Relaxed surfaces of RbTaS2 (P63/mmc)

Miller indices refer to the conventional cell with roughly a = 3.5 Å, c = 16.2 Å. A slab's termination, or an adsorbate's site, needn't be the most stable one. Unless it was free, the lattice is the bulk crystal's, which may come from another functional.

A (0001) slab (4 Rb, 8 S and 4 Ta atoms), relaxed in r2SCAN:
16
Lattice="3.4581 0 0 0 5.9895 0 0 0 32.0782" pbc="T T F"
Rb 0 5.956 8.073
S 0 2.007 10.471
S 1.729 4.982 10.494
Ta 0 0.01 11.994
Ta 1.729 2.983 11.987
S 0 1.998 13.52
S 1.729 4.988 13.518
Rb 1.729 2.996 16.043
Rb 0 5.989 16.035
S 1.729 0.996 18.558
S 0 3.996 18.56
Ta 0 0.011 20.091
Ta 1.729 2.984 20.085
S 1.729 0.988 21.607
S 0 4.002 21.585
Rb 1.729 3.028 24.005

A (0001) slab (2 Rb, 4 S and 2 Ta atoms), relaxed in r2SCAN with the first 3 atoms held:
8
Lattice="3.4581 0 0 -1.729 2.9948 0 0 0 29.5609" pbc="T T F"
Rb 0 0 13.522
S 0 1.997 16.039
Ta 0 0 17.566
S 1.729 0.998 8.002
Ta 0 0 9.476
S 1.729 0.998 11.028
S 0 1.997 19.097
Rb 0 0 21.567
